Relaxed structures: Fd-3m ZnAl2O4(111) on Pmc21 ScAlN2(100) [wurtzite (11-20)]

2 cells of ZnAl2O4(111) on 2 of ScAlN2(100), with [1-10] along [010]; the film is strained by +3.8% and −0.1% in the plane and −0.9% along its normal. The learned potential PET-MAD placed the film on the substrate, for up to three pairs of terminations. DFT then relaxed up to 6 Å on each side of the interface, with the rest of the substrate held and the rest of the film rigid, and the same atoms of each slab alone.

The strained slab of Fd-3m ZnAl2O4(111) alone (32 Al, 64 O and 16 Zn atoms), relaxed in r2SCAN+rVV10:
112
Lattice="0 5.9155 0 -9.8678 0 0 0 0 32" pbc="T T F"
Al -5.362 1.756 7.118
Zn -1.9 1.755 7.677
Zn -7.091 4.714 7.656
O -6.091 0.386 7.779
O -6.089 3.126 7.778
O -3.848 1.755 7.865
O -1.235 0.135 8.04
O -1.235 3.375 8.039
O -8.649 1.756 8.125
O -8.794 4.713 8.124
O -3.781 4.714 8.13
Al -2.069 4.713 8.93
Al -9.537 0.266 8.972
Al -9.537 3.245 8.972
Al -4.519 0.184 9.093
Al -4.519 3.328 9.093
Al -7.188 1.755 9.177
O -5.423 1.756 9.88
O -0.485 4.713 10.024
O -5.301 4.714 10.122
O -3.079 0.11 10.205
O -7.955 0.461 10.21
O -0.301 1.756 10.155
O -7.955 3.049 10.211
O -3.078 3.401 10.204
Zn -2.125 1.756 10.786
Zn -7.162 4.713 10.812
Al -8.78 1.756 11.391
Al -3.773 4.713 11.396
Zn -0.502 4.715 11.941
Zn -5.439 1.757 11.962
O -4.574 0.089 12.603
O -9.501 0.466 12.601
O -7.29 1.75 12.618
O -9.508 3.046 12.603
O -4.567 3.424 12.601
O -2.356 4.708 12.618
O -2.207 1.751 12.73
O -7.141 4.709 12.73
Al -7.945 0.275 13.692
Al -3.013 0.276 13.693
Al -0.545 1.753 13.693
Al -7.947 3.233 13.693
Al -3.011 3.233 13.692
Al -5.479 4.711 13.693
O -8.751 1.757 14.655
O -3.817 4.714 14.655
O -6.391 0.085 14.784
O -1.452 0.46 14.783
O -3.667 1.759 14.767
O -1.457 3.042 14.784
O -6.386 3.418 14.783
O -8.601 4.717 14.767
Zn -5.514 1.752 15.394
Zn -0.58 4.709 15.394
Al -2.19 1.754 16
Al -7.123 4.712 16
Zn -8.733 1.756 16.604
Zn -3.799 4.714 16.604
O -7.864 0.089 17.217
O -2.922 0.466 17.215
O -0.711 1.75 17.232
O -2.93 3.046 17.217
O -7.856 3.424 17.215
O -5.645 4.708 17.232
O -5.497 1.751 17.344
O -0.563 4.709 17.344
Al -6.302 0.276 18.307
Al -1.367 0.275 18.306
Al -3.834 1.753 18.307
Al -6.301 3.233 18.306
Al -1.369 3.233 18.307
Al -8.768 4.711 18.307
O -2.173 1.757 19.269
O -7.107 4.714 19.269
O -9.681 0.085 19.398
O -4.741 0.46 19.397
O -6.957 1.759 19.381
O -4.747 3.042 19.398
O -9.675 3.418 19.397
O -2.023 4.717 19.381
Zn -8.809 1.751 20.069
Zn -3.873 4.709 20.051
Al -5.538 1.754 20.612
Al -0.538 4.711 20.62
Zn -2.144 1.752 21.198
Zn -7.189 4.712 21.225
O -1.361 0.088 21.788
O -6.237 0.436 21.786
O -6.238 3.071 21.787
O -1.361 3.417 21.787
O -9.01 4.71 21.841
O -4.006 1.754 21.867
O -8.828 1.752 21.977
O -3.897 4.712 22.096
Al -2.137 4.71 22.844
Al -4.79 0.361 22.904
Al -4.792 3.148 22.905
Al -9.64 0.283 23.038
Al -9.64 3.223 23.038
Al -7.241 1.752 23.082
O -5.527 1.753 23.86
O -0.524 1.753 23.876
O -0.651 4.711 23.864
O -8.075 0.413 23.965
O -8.076 3.089 23.964
O -5.453 4.708 24.129
O -3.219 0.144 24.194
O -3.217 3.364 24.189
Zn -2.243 1.755 24.316
Zn -7.396 4.709 24.333
Al -3.954 4.71 24.947

The interface (56 Al, 48 N, 64 O, 24 Sc and 16 Zn atoms), relaxed in r2SCAN+rVV10:
208
Lattice="0 5.9155 0 -9.8678 0 0 0 0 51.2" pbc="T T F"
Sc -7.434 1.011 6.809
Sc -2.5 1.011 6.809
Sc -4.967 4.91 6.81
Sc -0.033 4.91 6.81
N -5.326 0.983 6.944
N -0.392 0.983 6.944
N -7.79 4.938 6.944
N -2.856 4.938 6.944
N -7.916 2.125 8.446
N -2.982 2.125 8.446
N -5.446 3.794 8.447
N -0.512 3.794 8.447
Al -9.816 1.985 8.489
Al -4.882 1.985 8.489
Al -7.347 3.933 8.488
Al -2.413 3.933 8.488
Sc -7.414 1.039 10.149
Sc -2.48 1.039 10.149
N -5.247 1.086 10.175
N -0.313 1.086 10.175
N -7.714 4.832 10.175
N -2.78 4.832 10.175
Sc -4.944 4.878 10.151
Sc -0.01 4.878 10.151
Al -9.776 2.013 11.813
Al -4.842 2.013 11.813
N -7.898 2.132 11.813
N -2.964 2.132 11.813
N -5.431 3.784 11.813
N -0.497 3.784 11.813
Al -7.309 3.903 11.813
Al -2.375 3.903 11.813
Sc -7.404 1.038 13.474
Sc -2.47 1.038 13.474
N -5.242 1.085 13.474
N -0.308 1.085 13.474
N -7.709 4.83 13.474
N -2.775 4.83 13.474
Sc -4.937 4.878 13.474
Sc -0.003 4.878 13.474
Al -9.776 2.013 15.135
Al -4.842 2.013 15.135
N -7.898 2.132 15.135
N -2.964 2.132 15.135
N -5.431 3.784 15.135
N -0.497 3.784 15.135
Al -7.309 3.903 15.135
Al -2.375 3.903 15.135
Sc -7.404 1.038 16.796
Sc -2.47 1.038 16.796
N -5.242 1.085 16.796
N -0.308 1.085 16.796
N -7.709 4.83 16.796
N -2.775 4.83 16.796
Sc -4.937 4.878 16.796
Sc -0.003 4.878 16.796
Al -9.776 2.013 18.457
Al -4.842 2.013 18.457
N -7.898 2.132 18.457
N -2.964 2.132 18.457
N -5.431 3.784 18.457
N -0.497 3.784 18.457
Al -7.309 3.903 18.457
Al -2.375 3.903 18.457
Sc -7.404 1.038 20.117
Sc -2.47 1.038 20.117
N -5.242 1.085 20.117
N -0.308 1.085 20.117
N -7.709 4.83 20.117
N -2.775 4.83 20.117
Sc -4.937 4.878 20.117
Sc -0.003 4.878 20.117
Al -4.832 2.045 21.717
Al -7.339 3.899 21.718
Al -2.35 3.931 21.738
Al -9.763 2.021 21.81
N -7.889 2.113 21.776
N -2.949 2.155 21.815
N -5.428 3.83 21.816
N -0.492 3.772 21.775
N -2.65 5.069 23.246
N -5.347 1.103 23.296
N -7.935 4.806 23.276
Sc -7.563 0.942 23.449
Sc -4.708 5.036 23.354
N -0.202 1.096 23.608
Sc -2.323 1.175 23.553
Sc -0.259 4.832 23.552
Al -7.317 3.723 24.543
Al -4.922 2.229 24.644
N -5.532 3.94 24.925
N -7.723 2.096 25.083
N -0.444 3.682 25.244
N -3.224 2.101 25.253
Al -9.516 2.019 25.385
Al -2.091 3.403 25.911
Al -5.516 4.118 26.691
Zn -3.793 1.128 26.963
Zn -8.979 4.062 27
O -9.655 2.279 27.393
O -4.795 2.776 27.62
O -2.277 3.982 27.561
O -7.039 4.115 27.564
O -4.717 5.416 27.564
O -9.65 5.635 27.66
O -7.07 1.082 27.752
O -2.126 1.081 27.774
Al -8.744 1.041 28.543
Al -1.323 5.578 28.61
Al -6.357 2.518 28.691
Al -1.339 2.465 28.665
Al -6.34 5.617 28.725
Al -3.818 4.04 28.754
O -0.489 1.111 29.628
O -5.504 4.096 29.604
O -0.722 4.005 29.653
O -2.88 5.314 29.744
O -5.614 1.119 29.784
O -7.862 2.406 29.758
O -2.908 2.768 29.771
O -7.84 5.724 29.809
Zn -8.741 4.065 30.347
Zn -3.749 1.079 30.359
Al -7.108 1.112 30.979
Al -2.129 4.049 30.963
Zn -0.51 1.109 31.568
Zn -5.466 4.069 31.579
O -8.537 1.101 32.195
O -6.318 2.398 32.18
O -1.392 2.775 32.178
O -3.603 4.059 32.195
O -1.385 5.356 32.18
O -6.326 5.733 32.178
O -3.752 1.103 32.307
O -8.685 4.061 32.307
Al -5.414 1.104 33.27
Al -7.88 2.585 33.27
Al -2.947 2.584 33.269
Al -0.48 4.062 33.27
Al -7.881 5.542 33.269
Al -2.946 5.542 33.27
O -7.075 1.108 34.232
O -2.142 4.066 34.232
O -2.291 1.11 34.344
O -7.225 4.068 34.344
O -4.501 2.394 34.361
O -9.441 2.769 34.36
O -9.435 5.352 34.361
O -4.507 5.727 34.36
Zn -0.445 1.103 34.971
Zn -5.378 4.061 34.971
Al -3.769 1.106 35.577
Al -8.703 4.063 35.577
Zn -7.094 1.107 36.182
Zn -2.16 4.065 36.182
O -5.247 1.101 36.809
O -3.029 2.398 36.794
O -7.97 2.775 36.792
O -0.314 4.059 36.809
O -7.963 5.356 36.794
O -3.037 5.733 36.792
O -0.462 1.103 36.921
O -5.396 4.061 36.921
Al -2.125 1.104 37.884
Al -9.526 2.584 37.883
Al -4.59 2.585 37.884
Al -7.058 4.062 37.884
Al -9.524 5.542 37.884
Al -4.592 5.542 37.883
O -3.786 1.108 38.846
O -8.72 4.066 38.846
O -8.87 1.11 38.958
O -1.212 2.394 38.975
O -6.152 2.769 38.974
O -3.936 4.068 38.958
O -6.146 5.352 38.975
O -1.218 5.727 38.974
Zn -7.019 1.103 39.628
Zn -2.084 4.06 39.646
Al -0.487 1.105 40.197
Al -5.355 4.063 40.189
Zn -3.704 1.105 40.802
Zn -8.749 4.061 40.775
O -1.882 1.104 41.418
O -9.531 2.397 41.365
O -4.655 2.745 41.363
O -6.887 4.063 41.444
O -4.655 5.38 41.364
O -9.531 5.726 41.364
O -2.065 4.061 41.554
O -6.995 1.106 41.674
Al -8.755 1.103 42.421
Al -6.102 2.67 42.481
Al -6.1 5.457 42.482
Al -1.252 2.592 42.615
Al -1.252 5.532 42.616
Al -3.651 4.061 42.659
O -0.374 1.105 43.441
O -5.365 4.062 43.437
O -2.818 2.722 43.542
O -0.501 4.062 43.453
O -2.817 5.398 43.542
O -5.439 1.102 43.706
O -7.674 2.453 43.771
O -7.676 5.673 43.766
Zn -3.497 1.103 43.91
Zn -8.65 4.064 43.893
Al -6.939 1.104 44.524
